Relaxed surfaces of OTl2 (P63/mmc)

Miller indices refer to the conventional cell with roughly a = 3.4 Å, c = 12.7 Å. A slab's termination, or an adsorbate's site, needn't be the most stable one. Unless it was free, the lattice is the bulk crystal's, which may come from another functional.

A (0001) slab (2 O and 4 Tl atoms), relaxed in r2SCAN+rVV10:
6
Lattice="3.4377 0 0 -1.7188 2.9771 0 0 0 24.1422" pbc="T T F"
Tl 1.719 0.992 7.188
O 0 0 8.772
Tl 1.719 0.992 10.353
Tl 0 1.985 13.789
O 0 0 15.37
Tl 0 1.985 16.954

A (11-28) slab (18 O and 36 Tl atoms), relaxed in r2SCAN+rVV10 with the first 18 atoms held:
54
Lattice="5.9542 0 0 0 19.0399 0 0 0 24.0085" pbc="T T F"
O 2.977 0.625 10.815
Tl 3.969 2.958 10.767
O 2.977 10.145 10.815
Tl 1.985 12.478 10.767
Tl 1.985 7.812 10.864
Tl 3.969 17.331 10.864
Tl 0.992 1.717 11.956
O 0 8.903 12.004
Tl 4.962 11.237 11.956
O 0 18.423 12.004
Tl 4.962 6.57 12.053
Tl 0.992 16.09 12.053
Tl 3.969 0.476 13.144
Tl 1.985 9.995 13.144
Tl 1.985 5.329 13.242
O 2.977 7.662 13.193
Tl 3.969 14.849 13.242
O 2.977 17.182 13.193
Tl 0.883 2.426 7.282
Tl 0.874 6.756 7.314
Tl 5.071 11.946 7.282
Tl 5.08 16.276 7.314
Tl 3.739 5.077 7.698
Tl 2.215 14.597 7.698
O 0.026 4.666 7.787
O 5.928 14.186 7.787
Tl 3.93 0.903 8.377
Tl 2.025 10.423 8.377
O 2.926 3.103 8.537
O 3.028 12.623 8.537
Tl 4.975 9.134 9.629
Tl 0.979 18.654 9.629
O 0.003 1.855 9.653
O 5.952 11.375 9.653
Tl 1.011 4.248 9.912
Tl 4.944 13.768 9.912
Tl 4.944 4.039 14.096
Tl 1.011 13.559 14.096
O 5.952 6.432 14.356
Tl 4.975 8.673 14.38
O 0.003 15.952 14.356
Tl 0.979 18.193 14.38
O 3.028 5.184 15.471
O 2.926 14.704 15.471
Tl 2.025 7.384 15.632
Tl 3.93 16.904 15.632
O 5.928 3.621 16.222
O 0.026 13.141 16.222
Tl 2.215 3.21 16.31
Tl 3.739 12.73 16.31
Tl 5.08 1.531 16.694
Tl 5.071 5.861 16.727
Tl 0.874 11.051 16.694
Tl 0.883 15.381 16.727

A (10-14) slab (10 O and 20 Tl atoms), relaxed in r2SCAN+rVV10 with the first 8 atoms held:
30
Lattice="3.4377 0 0 0 17.7552 0 0 0 24.0593" pbc="T T F"
Tl 0 4.824 10.235
Tl 1.719 16.709 11.616
Tl 0 12.37 11.707
O 1.719 5.329 12.03
O 1.719 14.207 12.03
Tl 1.719 2.827 12.443
Tl 0 7.166 12.352
Tl 0 14.712 13.825
Tl 0 10.658 7.192
Tl 1.719 3.022 7.34
Tl 0 16.87 7.353
Tl 1.719 6.917 7.924
O 1.719 9.245 7.921
O 1.719 0.864 8.015
Tl 1.719 14.43 9.426
Tl 0 1.096 9.822
O 0 16.255 9.8
O 0 7.153 9.872
Tl 1.719 9.103 10.245
Tl 1.719 10.433 13.814
Tl 0 0.685 14.238
O 0 12.383 14.188
O 0 3.282 14.259
Tl 1.719 5.107 14.633
O 1.719 0.917 16.045
O 1.719 10.291 16.138
Tl 1.719 12.619 16.136
Tl 0 2.667 16.706
Tl 1.719 16.514 16.72
Tl 0 8.878 16.868

A (10-12) slab (10 O and 20 Tl atoms), relaxed in r2SCAN+rVV10 with the first 8 atoms held:
30
Lattice="3.4377 0 0 0 14.4529 0 0 0 27.5671" pbc="T T F"
Tl 1.719 5.517 12.229
Tl 1.719 1.577 12.625
Tl 1.719 8.394 13.53
O 0 6.547 13.784
O 1.719 13.773 13.784
Tl 0 11.926 14.037
Tl 0 4.291 14.942
Tl 0 0.35 15.338
Tl 1.719 9.672 7.204
Tl 1.719 4.156 7.255
Tl 0 0.489 8.525
O 0 8.749 8.492
O 1.719 2.377 8.637
Tl 0 6.598 9.264
Tl 0 3.138 10.276
O 1.719 7.471 10.815
Tl 0 9.409 10.753
O 0 0.561 11.032
Tl 1.719 13.205 11.236
Tl 0 7.115 16.332
O 1.719 5.306 16.536
Tl 1.719 10.911 16.815
O 0 12.849 16.752
Tl 1.719 2.729 17.291
Tl 1.719 13.723 18.303
O 0 3.491 18.93
Tl 1.719 5.379 19.042
O 1.719 11.571 19.075
Tl 0 1.711 20.312
Tl 0 10.648 20.363
